Relaxed structures: R-3m Bi3Se4(0001) on P-6m2 NbN(10-11)

5 cells of Bi3Se4(0001) on 7 of NbN(10-11), with [10-10] along [10-1-2]; the film is strained by +2.6% and −4.6% in the plane and +1.9% along its normal. The learned potential PET-MAD placed the film on the substrate, for up to three pairs of terminations. DFT then relaxed up to 6 Å on each side of the interface, with the rest of the substrate held and the rest of the film rigid, and the same atoms of each slab alone.

The interface (15 Bi, 49 N, 49 Nb and 20 Se atoms), relaxed in r2SCAN+rVV10:
133
Lattice="0 7.6866 0 -10.3182 3.8433 0 0 0 38.4" pbc="T T F"
N -5.896 2.883 6.972
N -2.948 2.883 6.972
N 0 2.883 6.972
N -7.37 6.727 6.972
N -4.422 6.727 6.972
N -1.474 6.727 6.972
N -8.844 10.57 6.972
Nb -1.467 1.405 7.218
Nb -8.837 5.249 7.218
Nb -5.889 5.249 7.218
Nb -2.941 5.249 7.218
Nb -10.311 9.092 7.218
Nb -7.363 9.092 7.218
Nb -4.415 9.092 7.218
N -10.317 4.69 8.797
N -7.369 4.689 8.797
N -4.421 4.689 8.797
N -1.473 4.689 8.797
N -8.843 8.533 8.797
N -5.895 8.533 8.797
N -2.947 8.533 8.797
Nb -5.894 3.038 9.094
Nb -2.946 3.038 9.094
Nb -10.316 6.882 9.094
Nb -7.368 6.881 9.094
Nb -4.42 6.881 9.094
Nb -1.472 6.881 9.094
Nb -8.842 10.725 9.094
N -4.422 2.537 10.709
N -1.474 2.537 10.709
N -8.844 6.381 10.709
N -5.896 6.381 10.709
N -2.948 6.381 10.709
N 0 6.381 10.709
N -7.37 10.224 10.709
Nb 0.001 0.903 11.022
Nb -7.369 4.747 11.022
Nb -4.421 4.747 11.022
Nb -1.473 4.747 11.022
Nb -8.843 8.59 11.022
Nb -5.895 8.59 11.022
Nb -2.947 8.59 11.022
N -8.844 4.238 12.612
N -5.896 4.238 12.612
N -2.948 4.238 12.612
N 0 4.238 12.612
N -7.37 8.081 12.612
N -4.422 8.081 12.612
N -1.474 8.081 12.612
Nb -4.422 2.599 12.93
Nb -1.474 2.599 12.93
Nb -8.844 6.442 12.93
Nb -5.896 6.442 12.93
Nb -2.948 6.442 12.93
Nb 0 6.442 12.93
Nb -7.37 10.285 12.93
N -2.95 2.091 14.531
N -0.004 2.092 14.524
N -7.37 5.937 14.517
N -4.422 5.936 14.525
N -1.477 5.935 14.526
N -8.847 9.779 14.516
N -5.896 9.78 14.522
Nb -8.848 4.295 14.829
Nb -5.896 4.293 14.834
Nb -2.951 4.29 14.841
Nb -0.004 4.291 14.835
Nb -7.37 8.138 14.829
Nb -4.423 8.137 14.84
Nb -1.478 8.136 14.839
N -7.371 3.798 16.43
N -4.423 3.799 16.444
N -8.847 7.643 16.44
N -5.894 7.648 16.441
N -0.009 7.641 16.434
N -1.48 3.797 16.453
N -2.953 7.643 16.452
Nb -7.372 5.993 16.74
Nb -8.85 9.828 16.736
Nb -2.953 2.152 16.773
Nb -0.007 2.151 16.756
Nb -4.422 5.988 16.758
Nb -1.476 5.982 16.76
Nb -5.898 9.84 16.755
N -8.844 5.517 18.237
N -5.91 5.525 18.235
N -4.438 1.681 18.272
N -1.471 1.679 18.262
N -2.948 5.508 18.256
N -10.31 9.358 18.261
N -7.386 9.37 18.253
Nb -10.302 3.839 18.636
Nb -7.447 3.855 18.634
Nb -8.795 7.72 18.647
Nb -5.918 7.705 18.648
Nb -1.444 3.838 18.702
Nb -4.451 3.855 18.689
Nb -2.961 7.673 18.677
Se -2.983 3.63 20.802
Se -6.091 3.709 20.801
Se -10.152 7.149 20.834
Se -4.453 7.106 20.778
Se -1.424 7.424 20.814
Bi -7.276 6.86 21.255
Bi -8.988 3.843 21.459
Bi -3.511 1.559 22.637
Bi -0.449 5.399 22.642
Bi -6.595 9.448 22.729
Se -2.978 3.71 24.725
Se -9.174 7.817 24.742
Se -0.933 7.653 24.789
Se -7.093 3.996 24.887
Se -5.012 7.658 24.855
Bi -5.029 2.556 26.39
Bi -0.902 2.556 26.39
Bi -7.093 6.399 26.39
Bi -2.966 6.399 26.39
Bi -9.157 10.242 26.39
Se -2.966 1.208 28.047
Se -9.157 5.051 28.047
Se -5.03 5.051 28.047
Se -0.902 5.051 28.047
Se -7.093 8.894 28.047
Bi -7.098 3.667 30.059
Bi -2.971 3.667 30.059
Bi -9.162 7.51 30.059
Bi -5.035 7.51 30.059
Bi -0.907 7.51 30.059
Se -5.032 2.361 31.484
Se -0.904 2.361 31.484
Se -7.095 6.204 31.484
Se -2.968 6.204 31.484
Se -9.159 10.047 31.484

The strained slab of R-3m Bi3Se4(0001) alone (15 Bi and 20 Se atoms), relaxed in r2SCAN+rVV10:
35
Lattice="0 7.6866 0 -10.3182 3.8433 0 0 0 24" pbc="T T F"
Se -5.047 2.645 6.969
Se -0.919 2.645 6.968
Se -7.11 6.489 6.968
Se -2.982 6.488 6.968
Se -9.174 10.332 6.968
Bi -3.004 1.329 8.365
Bi -9.194 5.173 8.366
Bi -5.067 5.173 8.365
Bi -0.94 5.173 8.365
Bi -7.131 9.016 8.365
Se -7.111 3.779 10.362
Se -2.984 3.779 10.362
Se -9.175 7.622 10.363
Se -5.047 7.622 10.362
Se -0.92 7.623 10.362
Bi -5.062 2.434 11.996
Bi -0.935 2.434 11.996
Bi -7.126 6.277 11.996
Bi -2.999 6.277 11.996
Bi -9.19 10.121 11.996
Se -9.19 4.929 13.654
Se -5.063 4.929 13.654
Se -0.936 4.929 13.654
Se -7.127 8.773 13.654
Se -2.999 8.773 13.654
Bi -7.132 3.545 15.666
Bi -3.004 3.545 15.666
Bi -9.195 7.388 15.666
Bi -5.068 7.388 15.666
Bi -0.941 7.388 15.666
Se -5.065 2.239 17.091
Se -0.938 2.239 17.091
Se -7.128 6.082 17.091
Se -3.001 6.082 17.091
Se -9.192 9.925 17.091
